Relaxed structures: I-42m Zr3GeO8(001) on P63mc CdS(11-20)

2 cells of Zr3GeO8(001) on 1 of CdS(11-20), with [110] along [0001]; the film is strained by +1.5% and −4.6% in the plane and +1.4% along its normal. The learned potential PET-MAD placed the film on the substrate, for up to three pairs of terminations. DFT then relaxed up to 6 Å on each side of the interface, with the rest of the substrate held and the rest of the film rigid, and the same atoms of each slab alone.

The strained slab of I-42m Zr3GeO8(001) alone (8 Ge, 64 O and 24 Zr atoms), relaxed in r2SCAN+rVV10:
96
Lattice="6.7608 0 0 0 7.1867 0 0 0 33.6" pbc="T T F"
O 2.689 1.815 6.566
O 5.846 1.811 6.567
O 2.465 5.404 6.568
O 6.07 5.408 6.566
Ge 4.267 1.81 7.355
Ge 0.887 5.404 7.355
Zr 0.887 1.817 7.541
Zr 4.268 5.41 7.541
O 4.265 0.261 8.291
O 4.271 3.367 8.279
O 0.884 3.854 8.291
O 0.891 6.96 8.279
O 2.219 1.806 9.223
O 6.321 1.801 9.226
O 2.94 5.394 9.226
O 5.6 5.4 9.223
Zr 2.56 0.02 10.084
Zr 5.988 0.016 10.096
Zr 2.607 3.609 10.096
Zr 5.94 3.613 10.083
O 4.279 3.011 11.036
O 0.898 6.604 11.036
O 4.269 0.195 11.095
O 0.889 3.789 11.095
O 6.216 1.545 11.864
O 2.333 1.567 11.859
O 2.836 5.138 11.864
O 5.713 5.16 11.859
Zr 4.276 1.593 12.772
Zr 0.896 5.186 12.772
Ge 0.895 1.593 12.857
Ge 4.276 5.187 12.857
O 0.903 0.045 13.736
O 0.882 3.142 13.737
O 4.283 3.638 13.736
O 4.262 6.735 13.737
O 2.926 1.594 14.479
O 5.619 1.592 14.479
O 2.239 5.185 14.479
O 6.306 5.188 14.479
Zr 2.586 3.391 15.401
Zr 5.967 3.39 15.406
Zr 2.586 6.984 15.406
Zr 5.966 6.984 15.401
O 0.891 0.197 16.412
O 0.899 2.993 16.414
O 4.272 3.79 16.412
O 4.279 6.586 16.414
O 2.846 1.58 17.14
O 5.705 1.611 17.141
O 2.324 5.204 17.141
O 6.227 5.174 17.14
Zr 0.896 1.593 18.072
Zr 4.276 5.186 18.072
Ge 4.276 1.593 18.156
Ge 0.895 5.187 18.156
O 4.283 0.045 19.036
O 4.262 3.142 19.037
O 0.903 3.638 19.036
O 0.882 6.735 19.037
O 2.239 1.592 19.779
O 6.306 1.594 19.779
O 2.926 5.188 19.779
O 5.619 5.185 19.779
Zr 2.586 3.39 20.706
Zr 5.966 3.391 20.701
Zr 2.586 6.984 20.701
Zr 5.967 6.984 20.706
O 4.272 0.197 21.712
O 4.279 2.993 21.714
O 0.891 3.79 21.712
O 0.899 6.586 21.714
O 2.339 1.601 22.453
O 6.214 1.59 22.451
O 2.833 5.183 22.451
O 5.719 5.194 22.453
Ge 0.895 1.593 23.449
Zr 4.276 1.593 23.391
Zr 0.896 5.186 23.391
Ge 4.276 5.186 23.449
O 0.895 0.033 24.296
O 0.89 3.155 24.297
O 4.276 3.626 24.296
O 4.271 6.748 24.297
O 2.897 1.594 25.131
O 5.649 1.593 25.13
O 2.268 5.186 25.13
O 6.277 5.188 25.131
Zr 2.581 3.39 26.005
Zr 5.962 3.39 26.002
Zr 2.582 6.984 26.002
Zr 5.961 6.983 26.005
O 0.891 3.264 27.037
O 4.272 3.517 27.035
O 4.271 6.857 27.037
O 0.891 7.111 27.035

The interface (18 Cd, 8 Ge, 64 O, 18 S and 24 Zr atoms), relaxed in r2SCAN+rVV10:
132
Lattice="6.7608 0 0 0 7.1867 0 0 0 53.76" pbc="T T F"
S 0.743 2.268 7.35
S 4.123 4.918 7.354
Cd 3.047 2.802 7.968
Cd 6.428 4.382 7.968
Cd 6.753 1.165 9.471
Cd 3.371 6.02 9.475
S 4.187 1.238 9.571
S 0.806 5.948 9.571
S 0.809 2.373 11.593
S 4.19 4.813 11.594
Cd 3.357 2.417 11.664
Cd 6.738 4.767 11.664
Cd 0.003 1.198 13.69
S 4.223 1.198 13.69
S 0.842 5.989 13.69
Cd 3.383 5.989 13.69
S 0.842 2.396 15.765
Cd 3.383 2.396 15.765
Cd 0.003 4.791 15.765
S 4.223 4.791 15.765
Cd 0.003 1.198 17.839
S 4.223 1.198 17.839
S 0.842 5.989 17.839
Cd 3.383 5.989 17.839
S 0.82 2.397 19.927
Cd 3.355 2.407 19.876
S 4.2 4.792 19.928
Cd 6.736 4.782 19.877
S 4.222 1.146 21.909
S 0.842 6.05 21.906
Cd 6.744 1.245 22.045
Cd 3.364 5.95 22.044
Cd 3.306 2.53 23.725
Cd 6.687 4.669 23.726
S 0.837 2.369 24.107
S 4.218 4.828 24.106
O 3.549 2.332 25.951
O 0.174 4.876 25.951
O 5.98 1.078 26.228
O 2.607 6.13 26.225
Zr 6.59 2.977 26.812
Zr 3.209 4.231 26.811
Zr 3.645 0.562 26.939
Zr 0.263 6.647 26.939
O 1.648 3.271 27.708
O 5.029 3.937 27.705
O 1.721 0.616 27.814
O 5.103 6.593 27.817
O 3.705 1.709 28.741
O 6.518 1.937 28.745
O 3.138 5.272 28.744
O 0.325 5.497 28.74
Zr 1.72 1.837 29.533
Zr 5.101 5.371 29.534
Ge 5.116 1.805 29.783
Ge 1.736 5.403 29.783
O 5.129 0.205 30.541
O 5.075 3.397 30.549
O 1.696 3.811 30.548
O 1.747 7.002 30.541
O 0.327 1.804 31.28
O 3.111 1.812 31.286
O 3.707 5.403 31.28
O 6.491 5.395 31.286
Zr 0.034 0.01 32.225
Zr 3.413 0.01 32.22
Zr 0.033 3.604 32.22
Zr 3.414 3.603 32.225
O 5.099 0.41 33.231
O 5.107 3.206 33.233
O 1.719 4.003 33.231
O 1.727 6.799 33.233
O 0.294 1.793 33.959
O 3.152 1.823 33.96
O 3.674 5.387 33.959
O 6.532 5.417 33.96
Zr 5.104 1.806 34.891
Zr 1.724 5.399 34.891
Ge 1.723 1.806 34.975
Ge 5.103 5.4 34.975
O 1.731 0.258 35.855
O 1.71 3.355 35.856
O 5.111 3.851 35.855
O 5.09 6.948 35.856
O 3.754 1.807 36.598
O 6.447 1.805 36.598
O 0.373 5.4 36.598
O 3.067 5.398 36.598
Zr 0.033 0.01 37.52
Zr 3.414 0.01 37.525
Zr 0.034 3.603 37.525
Zr 3.413 3.604 37.52
O 1.719 0.41 38.531
O 1.727 3.206 38.533
O 5.099 4.003 38.531
O 5.107 6.799 38.533
O 3.674 1.793 39.259
O 6.532 1.823 39.26
O 0.294 5.387 39.259
O 3.152 5.417 39.26
Zr 1.724 1.806 40.191
Zr 5.104 5.399 40.191
Ge 5.103 1.806 40.275
Ge 1.723 5.4 40.275
O 5.111 0.258 41.155
O 5.09 3.355 41.156
O 1.731 3.851 41.155
O 1.71 6.948 41.156
O 0.38 1.809 41.917
O 3.061 1.804 41.918
O 3.76 5.402 41.917
O 6.441 5.397 41.918
Zr 0.032 0.01 42.83
Zr 3.41 0.009 42.83
Zr 0.03 3.603 42.83
Zr 3.412 3.603 42.83
O 5.1 0.427 43.79
O 5.102 3.18 43.792
O 1.72 4.021 43.79
O 1.722 6.774 43.792
O 0.27 1.802 44.696
O 3.173 1.807 44.698
O 3.65 5.396 44.696
O 6.553 5.4 44.698
Zr 5.102 1.803 45.477
Zr 1.721 5.396 45.477
Ge 1.721 1.803 45.729
Ge 5.101 5.397 45.729
O 1.723 0.141 46.407
O 1.717 3.466 46.408
O 5.104 3.735 46.407
O 5.097 7.06 46.408

The strained slab of I-42m Zr3GeO8(001) alone (8 Ge, 64 O and 24 Zr atoms), relaxed in r2SCAN+rVV10:
96
Lattice="6.7608 0 0 0 7.1867 0 0 0 33.6" pbc="T T F"
O 6.486 1.244 6.614
O 3.688 2.379 6.599
O 0.345 4.837 6.613
O 3.144 5.972 6.599
Zr 3.605 0.551 7.486
Zr 6.619 3.07 7.496
Zr 3.231 4.144 7.486
Zr 0.216 6.664 7.496
O 1.785 0.437 8.389
O 1.672 3.182 8.405
O 5.051 4.028 8.39
O 5.163 6.773 8.404
O 3.699 1.724 9.338
O 6.521 1.888 9.341
O 3.138 5.32 9.338
O 0.316 5.482 9.341
Zr 1.73 1.808 10.143
Zr 5.107 5.401 10.143
Ge 5.108 1.805 10.377
Ge 1.728 5.399 10.377
O 5.089 3.399 11.148
O 1.711 3.807 11.15
O 1.746 6.992 11.148
O 5.128 0.214 11.15
O 0.344 1.802 11.887
O 3.115 1.81 11.886
O 3.723 5.403 11.886
O 6.494 5.396 11.887
Zr 0.04 0.009 12.828
Zr 3.42 0.009 12.824
Zr 0.04 3.602 12.824
Zr 3.421 3.602 12.828
O 5.106 0.409 13.835
O 5.114 3.205 13.837
O 1.726 4.002 13.835
O 1.734 6.798 13.837
O 0.3 1.792 14.562
O 3.159 1.822 14.563
O 3.681 5.386 14.562
O 6.539 5.416 14.563
Zr 5.111 1.805 15.495
Zr 1.731 5.398 15.495
Ge 1.73 1.805 15.579
Ge 5.11 5.399 15.579
O 1.737 0.257 16.459
O 1.717 3.353 16.46
O 5.118 3.85 16.459
O 5.097 6.947 16.46
O 3.76 1.806 17.202
O 6.454 1.804 17.201
O 0.38 5.399 17.202
O 3.074 5.397 17.201
Zr 0.04 0.009 18.123
Zr 3.421 0.009 18.128
Zr 0.04 3.602 18.128
Zr 3.42 3.602 18.123
O 1.726 0.409 19.134
O 1.734 3.205 19.137
O 5.106 4.002 19.134
O 5.114 6.798 19.137
O 3.681 1.792 19.862
O 6.539 1.822 19.863
O 0.3 5.386 19.862
O 3.159 5.416 19.863
Zr 1.731 1.805 20.795
Zr 5.111 5.398 20.795
Ge 5.11 1.805 20.879
Ge 1.73 5.399 20.879
O 5.118 0.257 21.758
O 5.097 3.353 21.76
O 1.737 3.85 21.758
O 1.717 6.947 21.76
O 0.387 1.808 22.521
O 3.068 1.803 22.521
O 3.767 5.401 22.521
O 6.448 5.396 22.521
Zr 0.039 0.009 23.433
Zr 3.417 0.008 23.434
Zr 0.037 3.602 23.434
Zr 3.419 3.602 23.433
O 5.107 0.426 24.394
O 5.109 3.179 24.395
O 1.727 4.02 24.394
O 1.728 6.773 24.395
O 0.277 1.801 25.3
O 3.18 1.805 25.302
O 3.657 5.394 25.3
O 6.56 5.399 25.302
Zr 5.108 1.801 26.081
Zr 1.728 5.395 26.081
Ge 1.728 1.802 26.333
Ge 5.108 5.396 26.333
O 1.73 0.14 27.011
O 1.724 3.465 27.012
O 5.11 3.734 27.011
O 5.104 7.059 27.012
